Relaxed surfaces of Ti8N5 (P-4m2)

Miller indices refer to the conventional cell with roughly a = 4.2 Å, c = 8.6 Å. A slab's termination, or an adsorbate's site, needn't be the most stable one. Unless it was free, the lattice is the bulk crystal's, which may come from another functional.

A (001) slab with CO added as an adsorbate (1 C, 20 N, 1 O and 32 Ti atoms), relaxed in RPBE with the first 28 atoms held:
54
Lattice="8.4509 0 0 0 8.4509 0 0 0 21.4244" pbc="T T F"
N 0 0 6.141
N 4.225 0 6.141
N 0 4.225 6.141
N 4.225 4.225 6.141
N 2.113 2.113 6.163
N 6.338 2.113 6.163
N 2.113 6.338 6.163
N 6.338 6.338 6.163
Ti 2.113 0 6.269
Ti 6.338 0 6.269
Ti 2.113 4.225 6.269
Ti 6.338 4.225 6.269
Ti 0 2.113 6.393
Ti 4.225 2.113 6.393
Ti 0 6.338 6.393
Ti 4.225 6.338 6.393
Ti 0 0 8.322
Ti 4.225 0 8.322
Ti 0 4.225 8.322
Ti 4.225 4.225 8.322
N 0 2.113 8.401
N 4.225 2.113 8.401
N 0 6.338 8.401
N 4.225 6.338 8.401
Ti 2.113 2.113 8.458
Ti 6.338 2.113 8.458
Ti 2.113 6.338 8.458
Ti 6.338 6.338 8.458
Ti 0.001 2.135 10.473
Ti 4.23 2.08 10.53
Ti 0.002 6.324 10.456
N 2.118 6.345 10.543
N 6.341 6.345 10.54
Ti 4.229 6.356 10.461
N 2.111 2.106 10.555
N 6.345 2.117 10.584
Ti 6.354 0.004 10.688
Ti 2.123 4.229 10.671
Ti 6.348 4.231 10.669
Ti 2.066 8.449 10.675
Ti 6.348 6.329 12.55
Ti 2.093 2.139 12.592
Ti 6.293 2.124 12.642
Ti 2.073 6.332 12.556
Ti 4.193 4.226 12.687
Ti 8.429 4.231 12.691
Ti 0.033 8.448 12.701
Ti 4.223 0.053 12.802
N 6.471 8.36 12.814
N 6.355 4.248 12.881
N 2.041 4.263 12.873
N 2.098 8.421 12.886
C 4.162 2.186 12.959
O 4.815 1.537 14.034

A (100) slab with CO added as an adsorbate (1 C, 30 N, 1 O and 48 Ti atoms), relaxed in RPBE with the first 40 atoms held:
80
Lattice="8.4509 0 0 0 8.6643 0 0 0 25.2636" pbc="T T F"
N 2.113 0.086 5.96
N 6.338 0.086 5.96
N 2.113 4.326 6.004
N 6.338 4.326 6.004
N 0 6.529 6.009
N 4.225 6.529 6.009
Ti 2.113 2.214 6.203
Ti 6.338 2.214 6.203
Ti 0 4.531 6.222
Ti 4.225 4.531 6.222
Ti 2.113 6.465 6.193
Ti 6.338 6.465 6.193
Ti 0 8.525 6.191
Ti 4.225 8.525 6.191
Ti 2.113 0.127 8.22
Ti 6.338 0.127 8.22
Ti 0 2.084 8.192
Ti 4.225 2.084 8.192
N 2.113 2.173 8.224
N 6.338 2.173 8.224
Ti 2.113 4.233 8.227
Ti 6.338 4.233 8.227
Ti 0 6.578 8.209
Ti 4.225 6.578 8.209
N 0 8.658 8.218
N 4.225 8.658 8.218
N 2.113 0 10.325
N 6.338 0 10.325
Ti 2.113 2.217 10.325
Ti 6.338 2.217 10.325
N 2.113 4.332 10.325
N 6.338 4.332 10.325
Ti 0 4.463 10.325
Ti 4.225 4.463 10.325
Ti 2.113 6.448 10.325
Ti 6.338 6.448 10.325
N 0 6.504 10.325
N 4.225 6.504 10.325
Ti 0 8.523 10.325
Ti 4.225 8.523 10.325
Ti 2.105 0.129 12.44
Ti 6.343 0.128 12.444
Ti 0 2.07 12.426
Ti 4.226 2.081 12.423
N 2.111 2.157 12.42
N 6.34 2.155 12.424
Ti 2.086 4.197 12.441
Ti 6.366 4.194 12.439
Ti 4.218 6.588 12.444
N 0 8.656 12.428
N 4.223 8.663 12.431
Ti 0.003 6.571 12.452
N 2.106 0.017 14.527
N 6.34 0.009 14.536
Ti 2.104 2.194 14.523
Ti 6.341 2.186 14.526
N 2.116 4.306 14.541
N 6.334 4.314 14.532
N 4.214 6.495 14.526
Ti 4.216 4.421 14.558
Ti 2.106 6.436 14.573
Ti 6.322 6.441 14.56
N 8.442 6.495 14.561
Ti 8.446 8.546 14.553
Ti 4.222 8.551 14.551
Ti 0.003 4.436 14.672
Ti 2.088 0.142 16.509
Ti 6.349 0.128 16.527
Ti 4.21 1.99 16.627
Ti 8.416 2.093 16.638
Ti 6.327 4.146 16.565
Ti 2.036 4.153 16.6
Ti 4.235 6.593 16.554
Ti 0.071 6.552 16.651
N 2.124 2.144 16.757
N 6.282 2.131 16.765
N 4.215 8.612 16.791
N 8.445 8.617 16.8
C 8.392 4.281 16.926
O 0.71 5.11 17.868

A (001) slab with N added as an adsorbate (11 N and 16 Ti atoms), relaxed in RPBE with the first 14 atoms held:
27
Lattice="4.2255 4.2255 0 -4.2255 4.2255 0 0 0 21.4244" pbc="T T F"
N 0 0 6.141
N 0 4.225 6.141
N -2.113 2.113 6.163
N 2.113 2.113 6.163
Ti -2.113 4.225 6.269
Ti 2.113 4.225 6.269
Ti 0 2.113 6.393
Ti 0 6.338 6.393
Ti 0 0 8.322
Ti 0 4.225 8.322
N 0 2.113 8.401
N 0 6.338 8.401
Ti -2.113 2.113 8.458
Ti 2.113 2.113 8.458
Ti 0 2.115 10.483
Ti 0 6.336 10.455
N -2.099 6.338 10.564
N 2.099 6.338 10.564
Ti -2.114 4.225 10.654
Ti 2.115 4.225 10.655
Ti -2.049 2.112 12.582
Ti 2.048 2.113 12.582
Ti 0 0.093 12.708
Ti 0 4.133 12.708
N 0 2.113 12.797
N -2.113 4.225 12.85
N 2.113 4.225 12.85

A (100) slab (10 N and 16 Ti atoms), relaxed in RPBE with the first 13 atoms held:
26
Lattice="4.2255 0 0 0 8.6643 0 0 0 21.0382" pbc="T T F"
N 2.113 0.079 5.966
N 2.113 4.322 6.005
N 0 6.526 6.023
Ti 2.113 2.209 6.198
Ti 0 4.529 6.227
Ti 2.113 6.455 6.212
Ti 0 8.523 6.193
N 0 0 8.213
Ti 2.113 0.141 8.213
Ti 0 2.081 8.213
N 2.113 2.16 8.213
Ti 2.113 4.201 8.213
Ti 0 6.583 8.213
Ti 2.113 2.194 10.3
N 2.113 4.318 10.286
Ti 2.113 6.429 10.345
N 0 6.498 10.298
Ti 0 8.544 10.317
N 2.113 8.658 10.298
Ti 0 4.427 10.357
Ti 2.113 0.128 12.29
Ti 2.113 4.178 12.295
Ti 0 6.555 12.346
Ti 0 2.004 12.403
N 2.113 2.15 12.561
N 0 8.611 12.552

A (100) slab (10 N and 16 Ti atoms), relaxed in RPBE with the first 13 atoms held:
26
Lattice="4.2255 0 0 0 8.6643 0 0 0 21.0382" pbc="T T F"
N 2.113 2.164 5.962
N 0 8.622 5.975
Ti 0 2.015 6.119
Ti 2.113 0.138 6.23
Ti 2.113 4.196 6.223
Ti 0 6.563 6.166
N 2.113 0 8.213
Ti 2.113 2.217 8.213
N 2.113 4.332 8.213
Ti 0 4.463 8.213
Ti 2.113 6.448 8.213
N 0 6.504 8.213
Ti 0 8.523 8.213
N 0 0.004 10.318
Ti 2.113 0.137 10.291
Ti 0 2.093 10.35
N 2.113 2.175 10.31
Ti 2.113 4.226 10.292
Ti 0 6.586 10.311
Ti 2.113 2.219 12.324
Ti 0 4.538 12.294
Ti 2.113 6.464 12.31
Ti 0 8.531 12.332
N 2.113 4.333 12.516
N 0 6.534 12.5
N 2.113 0.084 12.559

A (100) slab with N added as an adsorbate (21 N and 32 Ti atoms), relaxed in RPBE with the first 26 atoms held:
53
Lattice="8.4509 0 0 0 8.6643 0 0 0 21.0382" pbc="T T F"
N 2.113 2.164 5.962
N 6.338 2.164 5.962
N 0 8.622 5.975
N 4.225 8.622 5.975
Ti 0 2.015 6.119
Ti 4.225 2.015 6.119
Ti 2.113 0.138 6.23
Ti 6.338 0.138 6.23
Ti 2.113 4.196 6.223
Ti 6.338 4.196 6.223
Ti 0 6.563 6.166
Ti 4.225 6.563 6.166
N 2.113 0 8.213
N 6.338 0 8.213
Ti 2.113 2.217 8.213
Ti 6.338 2.217 8.213
N 2.113 4.332 8.213
N 6.338 4.332 8.213
Ti 0 4.463 8.213
Ti 4.225 4.463 8.213
Ti 2.113 6.448 8.213
Ti 6.338 6.448 8.213
N 0 6.504 8.213
N 4.225 6.504 8.213
Ti 0 8.523 8.213
Ti 4.225 8.523 8.213
N 0 0.006 10.336
N 4.226 0.004 10.333
Ti 2.131 0.126 10.285
Ti 6.321 0.126 10.285
N 2.114 2.171 10.324
N 6.337 2.171 10.324
Ti 2.126 4.226 10.287
Ti 6.325 4.226 10.286
Ti 0 6.585 10.318
Ti 4.225 6.577 10.309
Ti 0 2.091 10.396
Ti 4.226 2.094 10.363
Ti 0 4.436 12.309
Ti 4.226 4.513 12.3
Ti 2.083 6.446 12.302
Ti 6.368 6.446 12.301
Ti 4.226 8.498 12.346
Ti 0 8.596 12.346
Ti 1.995 2.208 12.353
Ti 6.456 2.208 12.353
N 2.136 0.038 12.539
N 6.316 0.038 12.539
N 0 2.176 12.519
N 2.139 4.32 12.509
N 6.312 4.321 12.509
N 0 6.506 12.52
N 4.226 6.514 12.48

A (101) slab (15 N and 24 Ti atoms), relaxed in r2SCAN with the first 13 atoms held:
39
Lattice="4.1811 0 0 0 9.5438 0 0 0 25.0133" pbc="T T F"
Ti 0 4.022 11.12
Ti 2.091 8.771 11.108
N 2.091 1.109 12.026
N 0 5.88 12.026
Ti 0 1.221 12.08
Ti 2.091 6.001 12.084
Ti 2.091 2.99 12.943
Ti 0 7.739 12.931
N 0 3.045 12.97
N 2.091 7.799 12.961
Ti 2.091 0.08 13.85
Ti 0 4.844 13.846
N 2.091 4.965 13.905
Ti 0 5.937 7.449
Ti 2.091 1.227 7.479
N 2.091 2.95 8.228
N 0 7.694 8.165
Ti 2.091 7.706 8.442
Ti 0 2.963 8.476
N 2.091 0.046 9.149
Ti 0 9.542 9.058
Ti 2.091 4.763 9.187
N 0 4.863 9.184
Ti 2.091 1.861 10.126
Ti 0 6.651 10.104
N 2.091 6.807 10.171
Ti 0 2.213 14.842
Ti 2.091 6.92 14.821
N 0 4.049 15.824
N 2.091 8.832 15.777
Ti 0 8.956 15.822
Ti 2.091 4.182 15.928
Ti 2.091 1.224 16.616
Ti 0 5.99 16.568
N 0 1.205 16.713
N 2.091 5.98 16.81
Ti 2.091 7.776 17.429
Ti 0 2.918 17.495
N 2.091 2.945 17.663

A (201) slab (30 N and 48 Ti atoms), relaxed in r2SCAN with the first 32 atoms held:
78
Lattice="4.1811 0 0 0 17.6604 0 0 0 27.3525" pbc="T T F"
Ti 2.091 0.649 11.412
Ti 0 9.354 11.382
N 2.091 9.42 11.398
N 2.091 2.683 11.908
Ti 0 2.805 11.937
Ti 2.091 11.391 11.878
Ti 2.091 4.717 12.403
N 0 4.776 12.418
Ti 0 13.672 12.434
Ti 0 6.721 12.892
N 2.091 6.851 12.923
N 0 15.681 12.923
Ti 2.091 15.811 12.955
Ti 0 0.029 13.413
N 2.091 0.094 13.429
Ti 2.091 8.984 13.443
Ti 2.091 2.066 13.909
N 2.091 11.018 13.939
Ti 0 11.14 13.969
N 0 13.112 14.449
Ti 2.091 13.052 14.434
Ti 0 4.347 14.465
Ti 0 15.056 14.923
N 0 6.356 14.954
Ti 2.091 6.485 14.986
N 2.091 15.186 14.954
Ti 0 8.364 15.444
N 2.091 8.43 15.46
Ti 2.091 17.32 15.474
Ti 2.091 10.401 15.94
N 2.091 1.693 15.97
Ti 0 1.815 16
Ti 2.091 1.936 7.46
N 2.091 3.811 7.809
Ti 0 3.894 8.096
N 0 5.866 8.311
Ti 0 14.798 8.414
Ti 2.091 5.775 8.481
N 2.091 7.956 8.755
N 0 16.658 8.774
Ti 0 7.727 8.927
Ti 2.091 16.73 9.034
Ti 0 1.004 9.225
N 2.091 1.071 9.317
Ti 2.091 9.915 9.456
N 2.091 11.939 9.752
Ti 2.091 3.066 9.888
Ti 0 12.054 9.974
Ti 2.091 13.95 10.332
N 0 14.059 10.335
Ti 0 5.362 10.422
N 0 7.355 10.91
Ti 2.091 7.461 10.935
Ti 0 16.008 10.876
N 2.091 16.188 10.904
Ti 2.091 3.732 16.444
N 0 3.798 16.453
Ti 0 12.687 16.459
Ti 0 5.753 16.969
N 2.091 5.853 16.956
N 0 14.72 17.042
Ti 2.091 14.882 17.122
Ti 0 16.78 17.414
Ti 2.091 7.936 17.47
N 2.091 16.838 17.628
Ti 2.091 1.164 17.873
N 2.091 9.99 18.027
Ti 0 10.12 18.044
Ti 0 3.333 18.425
Ti 2.091 12.071 18.405
N 0 12.074 18.502
Ti 2.091 5.441 18.911
Ti 0 13.921 18.897
N 2.091 13.985 19.045
N 0 5.223 19.121
Ti 0 7.237 19.437
N 2.091 7.315 19.605
Ti 2.091 9.222 19.86

A (111) slab (40 N and 64 Ti atoms), relaxed in r2SCAN:
104
Lattice="5.9129 0 0 0 18.1486 0 0 0 25.8806" pbc="T T F"
N 5.877 3.285 7.622
Ti 1.403 7.735 7.6
Ti 4.363 16.765 7.588
N 4.425 0.475 8.092
Ti 0.094 5.123 8.074
Ti 2.834 5.297 8.081
N 1.489 9.62 8.124
Ti 5.756 14.284 8.058
Ti 2.956 14.25 8.15
Ti 4.445 2.418 8.522
Ti 1.486 2.756 8.746
N 2.943 7.195 8.699
N 5.909 7.219 8.729
Ti 1.415 11.502 8.651
N 2.945 16.246 8.718
N 5.884 16.216 8.691
Ti 4.437 11.787 8.912
Ti 0.013 -0.001 9.387
Ti 2.92 0.174 9.437
Ti 2.998 9.118 9.381
N 1.488 4.68 9.477
Ti 5.9 9.219 9.48
N 4.439 13.725 9.473
N 2.976 2.134 10.086
Ti 4.439 6.816 10.127
N 0.033 11.207 10.144
Ti 1.464 15.868 10.134
Ti 1.495 6.574 10.193
Ti 4.449 15.614 10.186
Ti 3.019 4.106 10.769
Ti 0.018 13.189 10.838
Ti 2.946 13.332 10.835
N 1.482 17.765 10.825
Ti 0.037 4.258 10.888
N 4.432 8.691 10.856
Ti 1.493 1.528 11.475
Ti 4.464 1.773 11.543
N 2.976 6.196 11.538
Ti 4.47 10.598 11.525
N 0.02 15.259 11.544
N 5.91 6.197 11.553
Ti 1.509 10.849 11.592
N 2.949 15.272 11.552
N 4.446 3.68 12.217
Ti 0.003 8.134 12.238
N 1.5 12.76 12.243
Ti 2.98 17.217 12.192
Ti 2.965 8.268 12.27
Ti 0.024 17.332 12.254
N 0.014 1.165 12.925
Ti 4.446 5.577 12.878
Ti 1.486 14.653 12.883
Ti 1.49 5.829 13.003
N 2.97 10.241 12.955
Ti 4.443 14.902 12.998
Ti 0.009 3.139 13.611
Ti 2.959 3.272 13.642
Ti 2.981 12.222 13.626
N 4.457 16.795 13.637
N 1.49 7.726 13.663
Ti 0.024 12.338 13.688
Ti 4.466 0.557 14.288
N 0.019 5.21 14.342
N 2.954 5.209 14.328
Ti 1.508 9.633 14.338
N 2.976 14.296 14.337
N 5.905 14.283 14.329
Ti 1.513 0.808 14.356
Ti 4.449 9.878 14.406
N 1.476 2.715 15.025
Ti 2.994 7.148 14.993
Ti 5.903 16.223 15.046
Ti 2.974 16.366 15.043
Ti 0.063 7.3 15.111
N 4.438 11.79 15.055
N 2.99 0.199 15.737
Ti 4.452 4.832 15.687
Ti 4.42 13.687 15.746
Ti 1.493 13.94 15.695
Ti 1.483 4.59 15.754
N 0.019 9.272 15.795
Ti 2.944 2.187 16.4
N 4.445 6.726 16.404
Ti 5.877 11.232 16.444
N 1.482 15.83 16.407
Ti 0.042 2.288 16.499
Ti 2.97 11.407 16.494
Ti 1.48 17.767 16.968
Ti 4.443 8.65 17.135
N 2.952 4.187 17.152
N 5.899 4.211 17.181
N 2.928 13.338 17.19
N 5.902 13.309 17.162
Ti 4.372 18.053 17.23
Ti 1.488 8.988 17.358
Ti 5.912 15.305 17.73
N 4.446 1.786 17.757
Ti 5.791 6.109 17.799
Ti 3.05 6.283 17.807
N 1.469 10.931 17.789
Ti 2.8 15.271 17.822
Ti 4.359 3.671 18.281
N 2.921 8.121 18.258
Ti 1.407 12.789 18.293

A (203) slab (35 N and 56 Ti atoms), relaxed in r2SCAN with the first 39 atoms held:
91
Lattice="4.1811 0 0 0 21.2542 0 0 0 27.7335" pbc="T T F"
Ti 0 17.988 11.477
N 2.091 18.043 11.517
Ti 2.091 7.465 11.554
N 0 4.458 11.945
Ti 0 14.978 11.866
N 2.091 15.086 11.945
Ti 2.091 4.566 12.024
Ti 2.091 1.452 12.337
N 0 1.501 12.373
Ti 0 12.183 12.413
Ti 2.091 19.681 12.715
N 2.091 9.155 12.789
Ti 0 9.256 12.863
Ti 0 6.127 13.165
N 2.091 6.182 13.205
Ti 2.091 16.859 13.241
Ti 0 3.117 13.554
N 2.091 3.225 13.633
N 0 13.852 13.633
Ti 2.091 13.96 13.712
Ti 2.091 10.845 14.024
Ti 0 0.322 14.101
N 0 10.895 14.061
Ti 2.091 7.82 14.403
N 2.091 18.549 14.477
Ti 0 18.65 14.551
Ti 2.091 4.998 14.929
Ti 0 15.521 14.853
N 2.091 15.575 14.893
Ti 0 12.51 15.242
N 0 1.991 15.321
N 2.091 12.618 15.321
Ti 2.091 2.099 15.399
Ti 2.091 20.238 15.712
N 0 20.288 15.748
Ti 0 9.716 15.788
Ti 2.091 17.214 16.09
N 2.091 6.688 16.164
Ti 0 6.789 16.238
Ti 0 5.34 7.401
Ti 0 2.418 7.788
N 2.091 2.132 7.853
Ti 2.091 10.091 8.342
N 0 6.951 8.469
Ti 2.091 6.918 8.734
N 0 3.97 8.949
Ti 2.091 3.971 8.879
Ti 0 14.779 9.146
N 2.091 11.661 9.374
Ti 2.091 1.082 9.452
Ti 0 11.617 9.635
Ti 0 8.6 9.673
N 2.091 8.629 9.773
Ti 2.091 19.396 10.007
Ti 0 5.555 10.177
N 0 16.363 10.179
N 2.091 5.711 10.272
Ti 2.091 16.322 10.448
Ti 2.091 13.275 10.639
N 0 13.376 10.645
Ti 0 2.779 10.705
Ti 2.091 10.245 11.056
N 2.091 21.018 11.065
Ti 0 21.118 11.169
N 2.091 3.727 16.606
Ti 2.091 14.38 16.567
Ti 0 3.599 16.653
Ti 0 0.632 16.961
N 2.091 0.729 17.015
N 0 11.37 17.056
Ti 2.091 11.482 17.183
Ti 2.091 8.44 17.342
N 0 8.395 17.442
Ti 0 19.154 17.461
Ti 2.091 5.366 17.644
N 2.091 16.105 17.853
Ti 0 16.224 17.914
Ti 0 13.163 18.113
Ti 2.091 2.38 18.17
N 2.091 13.104 18.359
Ti 0 9.952 18.502
N 2.091 9.963 18.672
N 0 20.811 18.79
Ti 2.091 20.888 18.915
Ti 2.091 17.877 19.012
N 0 17.825 19.13
Ti 2.091 14.764 19.28
Ti 0 1.391 19.674
N 2.091 1.42 19.899
Ti 0 19.373 20.2
N 2.091 19.384 20.376

A (212) slab (30 N and 48 Ti atoms), relaxed in r2SCAN with the first 39 atoms held:
78
Lattice="9.3491 0 0 1.8698 9.3588 0 0 0 25.788" pbc="T T F"
Ti 3.74 1.094 10.747
Ti 7.479 8.157 10.728
Ti 1.87 3.24 10.832
N 6.544 3.362 10.778
Ti 9.349 5.631 10.809
N 4.675 5.693 10.782
N 2.805 8.042 10.778
N 1.87 1.405 11.631
N 9.349 3.736 11.635
Ti 4.675 3.858 11.582
Ti 2.805 6.123 11.615
Ti 6.544 1.349 11.656
Ti 10.284 8.3 11.685
Ti 3.74 8.904 12.442
Ti 9.349 1.841 12.461
Ti 7.479 3.987 12.546
N 2.805 4.109 12.492
Ti 5.609 6.378 12.523
N 10.284 6.44 12.496
N 8.414 8.789 12.492
N 7.479 2.152 13.345
N 5.609 4.483 13.349
Ti 0.935 4.605 13.296
Ti 8.414 6.87 13.329
Ti 2.805 2.096 13.37
Ti 6.544 9.047 13.399
N 2.805 0.177 14.206
Ti 7.479 0.292 14.156
Ti 5.609 2.588 14.175
N 8.414 4.857 14.206
Ti 1.87 7.125 14.237
N 6.544 7.187 14.21
Ti 3.74 4.734 14.26
Ti 6.544 5.353 15.01
Ti 4.675 7.617 15.043
Ti 0.935 0.436 15.113
Ti 8.414 2.843 15.084
N 3.74 2.899 15.059
N 1.87 5.23 15.063
Ti 7.509 4.049 7.478
Ti 9.309 1.838 7.627
N 10.225 6.435 7.653
N 7.412 2.219 8.149
Ti 10.147 4.602 8.168
Ti 8.403 6.81 8.242
N 9.277 0.01 8.282
Ti 6.441 9.043 8.401
Ti 7.376 0.351 8.928
Ti 1.895 7.486 8.868
N 0.941 2.57 9.049
N 6.49 7.272 9.029
Ti 3.802 4.81 9.136
N 8.394 4.951 9.092
Ti 5.659 2.559 9.232
Ti 0.959 0.606 9.93
N 5.569 0.663 9.892
N 3.755 2.985 9.888
Ti 8.391 3.112 9.927
Ti 6.517 5.389 9.868
Ti 4.646 7.532 10
Ti 3.751 1.04 15.788
N 8.428 0.91 15.917
Ti 9.372 5.465 15.936
N 2.851 7.952 15.928
Ti 1.926 3.388 15.967
N 4.655 5.613 15.99
Ti 7.393 7.856 16.008
Ti 10.236 8.26 16.523
Ti 2.739 6.132 16.648
Ti 4.638 3.78 16.683
N 9.431 3.631 16.819
N 7.501 5.956 16.849
Ti 6.622 1.095 16.9
Ti 9.346 1.808 17.427
Ti 7.582 4.038 17.466
N 10.346 6.498 17.586
N 8.412 8.619 17.599
Ti 8.626 6.838 18.223

A (111) slab (20 N and 32 Ti atoms), relaxed in r2SCAN with the first 18 atoms held:
52
Lattice="5.9129 0 0 2.9565 9.0743 0 0 0 25.837" pbc="T T F"
Ti 4.435 2.492 11.458
Ti 1.478 2.729 11.54
N 2.956 7.148 11.499
N 5.913 7.148 11.499
Ti 5.913 0.028 12.173
Ti 2.956 0.15 12.215
N 7.391 4.648 12.201
N 2.956 2.129 12.897
Ti 7.391 6.54 12.853
Ti 4.435 6.793 12.94
Ti 2.956 4.108 13.579
Ti 5.913 4.23 13.621
N 4.435 8.685 13.592
Ti 1.478 1.529 14.253
Ti 4.435 1.766 14.335
N 2.956 6.185 14.294
N 5.913 6.185 14.294
Ti 5.913 8.139 14.968
Ti 4.373 8.679 7.543
Ti 5.759 6.186 8.012
N 1.476 1.481 8.065
Ti 2.96 6.167 8.09
Ti 1.407 3.37 8.601
N 5.885 8.123 8.646
N 2.944 8.144 8.677
Ti 4.433 3.68 8.85
Ti 2.986 0.994 9.331
Ti 5.885 1.092 9.419
N 4.429 5.618 9.421
N 5.927 3.09 10.088
Ti 4.443 7.506 10.135
Ti 7.374 7.761 10.097
N 4.419 0.576 10.8
Ti 5.922 5.08 10.779
Ti 2.93 5.213 10.779
N 4.424 3.68 14.996
Ti 2.996 8.277 15.043
N 5.916 1.167 15.732
Ti 4.425 5.572 15.704
Ti 7.398 5.813 15.651
Ti 5.871 3.119 16.374
Ti 2.967 3.292 16.444
N 7.389 7.71 16.356
Ti 4.44 0.552 17.087
N 2.931 5.201 17.138
N 5.893 5.166 17.111
Ti 1.483 0.87 17.287
N 1.461 2.8 17.717
Ti 2.827 7.1 17.75
Ti 5.998 7.267 17.765
N 2.917 0.029 18.211
Ti 7.295 4.663 18.237

A (311) slab (40 N and 64 Ti atoms), relaxed in r2SCAN with the first 40 atoms held:
104
Lattice="9.5438 0 0 -4.0487 12.0257 0 0 0 25.4687" pbc="T T F"
Ti 2.868 8.138 10.637
Ti 6.654 1.321 10.936
N 4.667 7.316 10.942
Ti -0.026 7.28 10.955
Ti 3.969 0.367 11.289
N 8.628 0.418 11.27
N 1.832 6.431 11.27
Ti 6.491 6.483 11.251
Ti 3.69 5.582 11.585
Ti -2.99 11.542 11.605
N 1.744 11.559 11.598
Ti 1.036 4.614 11.944
N -1.109 10.682 11.924
Ti 3.543 10.737 11.903
N 2.835 3.792 12.249
Ti 0.773 9.822 12.242
Ti 7.686 3.756 12.262
N 0 2.907 12.577
Ti 4.659 2.959 12.558
Ti -1.912 8.869 12.596
N 2.748 8.92 12.577
Ti 1.858 2.058 12.892
N -0.087 8.035 12.905
Ti 4.722 8.018 12.911
Ti 1.712 7.213 13.21
N 6.604 7.158 13.23
Ti 8.748 1.09 13.251
Ti -1.058 6.298 13.549
Ti 5.854 0.232 13.569
N 1.003 0.268 13.555
Ti 5.8 5.345 13.903
N 0.916 5.396 13.884
N 3.663 11.409 13.884
Ti -1.221 11.46 13.865
Ti 2.89 4.494 14.218
N 7.625 4.511 14.212
Ti 5.522 10.56 14.199
N 4.772 3.634 14.537
Ti -0.12 3.689 14.517
Ti 2.868 9.592 14.557
N 4.817 10.537 7.461
Ti -0.061 10.754 7.595
N 1.695 10.013 7.735
Ti -2.967 10.003 7.821
N -1.071 9.107 7.953
Ti 3.489 9.302 8.057
Ti 1.036 3.067 8.192
N 2.785 2.259 8.384
Ti 7.736 2.304 8.42
Ti 0.781 8.328 8.489
N 0.001 1.429 8.571
N 2.8 7.378 8.551
Ti 4.59 1.597 8.716
Ti -1.867 7.426 8.81
Ti 1.854 0.555 8.893
N -0.073 6.533 8.914
Ti 4.704 6.615 9.071
N 6.582 5.713 9.193
Ti 4.719 11.651 9.232
Ti 1.729 5.858 9.337
Ti -1.044 4.864 9.531
N -3.028 10.825 9.65
Ti 1.792 10.881 9.594
N 0.982 3.945 9.903
Ti 5.85 3.938 9.916
N 3.645 9.978 9.946
Ti -1.188 9.982 9.983
Ti 2.884 3.083 10.3
N 7.635 3.075 10.282
Ti 5.51 9.103 10.295
Ti -0.121 2.221 10.628
N 4.764 2.22 10.596
Ti 6.652 2.748 14.826
N 4.652 8.74 14.885
Ti -0.045 8.753 14.88
Ti 3.967 1.826 15.208
N 8.619 1.872 15.155
N 1.817 7.885 15.211
Ti 6.487 7.891 15.178
Ti 1.018 1.018 15.506
N 5.8 0.958 15.521
Ti 3.617 7.024 15.632
N 2.932 0.145 15.817
Ti 1.002 6.018 15.829
Ti 7.622 0.096 15.896
Ti 7.692 5.173 16.145
N 2.845 5.251 16.298
Ti 0.762 11.279 16.276
Ti 4.677 4.346 16.385
Ti -1.952 10.423 16.546
N -0.028 4.431 16.594
N 2.712 10.348 16.586
Ti 1.799 3.563 16.792
Ti 4.73 9.418 16.781
N -0.137 9.51 16.896
Ti -0.814 2.587 16.998
Ti 1.723 8.764 17.013
N -2.94 8.752 17.08
Ti -1.246 7.869 17.216
Ti 5.915 1.682 17.401
Ti 2.797 0.972 17.613
N 0.99 1.843 17.564
N 7.722 1.038 17.814
Ti -0.045 0.192 17.966
